Relaxed crystal structures

LaFeGe2O7 (P21/c), relaxed in r2SCAN+U:
{"group": "P2_1/c", "cell": {"a": 7.335, "b": 6.677, "c": 13.113, "beta": 117.28}, "sites": [["La", "4e", 0.239, 0.1467, 0.4764], ["Fe", "4e", 0.2135, 0.1041, 0.7325], ["Ge", "4e", 0.214, 0.6569, 0.4588], ["Ge", "4e", 0.2961, 0.5914, 0.7187], ["O", "4e", 0.0086, 0.6701, 0.9206], ["O", "4e", 0.1556, 0.6856, 0.1863], ["O", "4e", 0.2055, 0.0455, 0.873], ["O", "4e", 0.2195, 0.1048, 0.2786], ["O", "4e", 0.2504, 0.5061, 0.5784], ["O", "4e", 0.4094, 0.6788, 0.9837], ["O", "4e", 0.4385, 0.1275, 0.6985]]}

K2FeO4 (Pnma), relaxed in HSE06:
{"group": "Pnma", "cell": {"a": 7.698, "b": 5.894, "c": 10.427}, "sites": [["K", "4c", 0.664, 0.25, 0.4183], ["K", "4c", 0.9915, 0.25, 0.6974], ["Fe", "4c", 0.2277, 0.25, 0.4204], ["O", "4c", 0.0179, 0.25, 0.4208], ["O", "4c", 0.3029, 0.25, 0.5669], ["O", "8d", 0.3001, 0.4754, 0.348]]}

Cs4FeWO8 (P21/m), relaxed in r2SCAN+U:
{"group": "P2_1/m", "cell": {"a": 8.484, "b": 6.423, "c": 11.412, "beta": 90.3}, "sites": [["Cs", "2e", 0.6683, 0.25, 0.4202], ["Cs", "2e", 0.1684, 0.25, 0.1003], ["Cs", "2e", 0.9888, 0.25, 0.6943], ["Cs", "2e", 0.4868, 0.25, 0.7909], ["Fe", "2e", 0.2359, 0.25, 0.4204], ["W", "2e", 0.7258, 0.25, 0.0781], ["O", "2e", 0.0433, 0.25, 0.4137], ["O", "2e", 0.2973, 0.25, 0.5576], ["O", "4f", 0.306, 0.4592, 0.3558], ["O", "2e", 0.5163, 0.25, 0.0817], ["O", "2e", 0.7925, 0.25, 0.9299], ["O", "4f", 0.7991, 0.0237, 0.1504]]}

CsFeO4 (Pnma), relaxed in r2SCAN+U:
{"group": "Pnma", "cell": {"a": 10.039, "b": 5.686, "c": 7.956}, "sites": [["Cs", "4c", 0.1952, 0.25, 0.1495], ["Fe", "4c", 0.0405, 0.25, 0.7092], ["O", "4c", 0.8842, 0.25, 0.6668], ["O", "4c", 0.1292, 0.25, 0.5418], ["O", "8d", 0.075, 0.0205, 0.819]]}

Cs3KFeCrO8 (P3m1), relaxed in r2SCAN+U:
{"group": "P3m1", "cell": {"a": 6.297, "c": 8.24}, "sites": [["K", "1a", 0, 0, 0], ["Cs", "1a", 0, 0, 0.5005], ["Cs", "1b", "1/3", "2/3", 0.8313], ["Cs", "1c", "2/3", "1/3", 0.1741], ["Fe", "1b", "1/3", "2/3", 0.2739], ["Cr", "1c", "2/3", "1/3", 0.7268], ["O", "1b", "1/3", "2/3", 0.4704], ["O", "1c", "2/3", "1/3", 0.5301], ["O", "3d", 0.192, 0.808, 0.2023], ["O", "3d", 0.8088, 0.1912, 0.7956]]}

Rb4FeCrO8 (P21/m), relaxed in r2SCAN+U:
{"group": "P2_1/m", "cell": {"a": 8.006, "b": 6.021, "c": 10.671, "beta": 90.06}, "sites": [["Rb", "2e", 0.6647, 0.25, 0.4116], ["Rb", "2e", 0.1673, 0.25, 0.0932], ["Rb", "2e", 0.9843, 0.25, 0.695], ["Rb", "2e", 0.4823, 0.25, 0.8041], ["Fe", "2e", 0.2349, 0.25, 0.4205], ["Cr", "2e", 0.7336, 0.25, 0.078], ["O", "2e", 0.031, 0.25, 0.4112], ["O", "2e", 0.2972, 0.25, 0.5676], ["O", "4f", 0.3105, 0.4724, 0.3519], ["O", "2e", 0.5293, 0.25, 0.0862], ["O", "2e", 0.7938, 0.25, 0.9305], ["O", "4f", 0.8078, 0.0271, 0.1471]]}

Rb2BaFeCrO8 (R3m), relaxed in r2SCAN+U:
{"group": "R3m", "cell": {"a": 5.763, "c": 22.407}, "sites": [["Ba", "3a", 0, 0, 0], ["Rb", "3a", 0, 0, 0.2018], ["Rb", "3a", 0, 0, 0.799], ["Fe", "3a", 0, 0, 0.4036], ["Cr", "3a", 0, 0, 0.5975], ["O", "3a", 0, 0, 0.3306], ["O", "3a", 0, 0, 0.6704], ["O", "9b", 0.8444, 0.1556, 0.4275], ["O", "9b", 0.1555, 0.8445, 0.5733]]}

Rb4FeCrO8 (P21/m), relaxed in r2SCANh:
{"group": "P2_1/m", "cell": {"a": 7.989, "b": 6.013, "c": 10.655, "beta": 90.05}, "sites": [["Rb", "2e", 0.6653, 0.25, 0.4117], ["Rb", "2e", 0.1676, 0.25, 0.0928], ["Rb", "2e", 0.9847, 0.25, 0.6956], ["Rb", "2e", 0.4829, 0.25, 0.8036], ["Fe", "2e", 0.2347, 0.25, 0.4205], ["Cr", "2e", 0.7333, 0.25, 0.078], ["O", "2e", 0.0318, 0.25, 0.4118], ["O", "2e", 0.2969, 0.25, 0.5667], ["O", "4f", 0.3094, 0.4712, 0.3521], ["O", "2e", 0.5297, 0.25, 0.0856], ["O", "2e", 0.7939, 0.25, 0.9313], ["O", "4f", 0.8068, 0.0281, 0.1471]]}

Rb4FeCrO8 (Pmn21), relaxed in r2SCAN+U:
{"group": "Pmn2_1", "cell": {"a": 6.022, "b": 8.006, "c": 10.675}, "sites": [["Rb", "2a", 0, 0.412, 0.409], ["Rb", "2a", 0, 0.9196, 0.0905], ["Rb", "2a", 0, 0.7331, 0.6933], ["Rb", "2a", 0, 0.2338, 0.8028], ["Fe", "2a", 0, 0.9837, 0.4192], ["Cr", "2a", 0, 0.4846, 0.0766], ["O", "2a", 0, 0.7797, 0.41], ["O", "2a", 0, 0.0459, 0.5662], ["O", "4b", 0.2223, 0.0594, 0.3506], ["O", "2a", 0, 0.2803, 0.0847], ["O", "2a", 0, 0.5453, 0.9293], ["O", "4b", 0.223, 0.5584, 0.1457]]}

Rb4FeCrO8 (Cm), relaxed in r2SCAN+U:
{"group": "Cm", "cell": {"a": 12.584, "b": 5.954, "c": 7.789, "beta": 116.49}, "sites": [["Rb", "2a", 0.5167, 0, 0.2366], ["Rb", "2a", 0.4652, 0, 0.7418], ["Rb", "2a", 0.8387, 0, 0.2437], ["Rb", "2a", 0.1439, 0, 0.7379], ["Fe", "2a", 0.1699, 0, 0.2058], ["Cr", "2a", 0.8123, 0, 0.7733], ["O", "2a", 0.0977, 0, 0.337], ["O", "2a", 0.315, 0, 0.3389], ["O", "4b", 0.1346, 0.2245, 0.0691], ["O", "2a", 0.8843, 0, 0.6413], ["O", "2a", 0.667, 0, 0.6394], ["O", "4b", 0.8477, 0.2247, 0.9092]]}
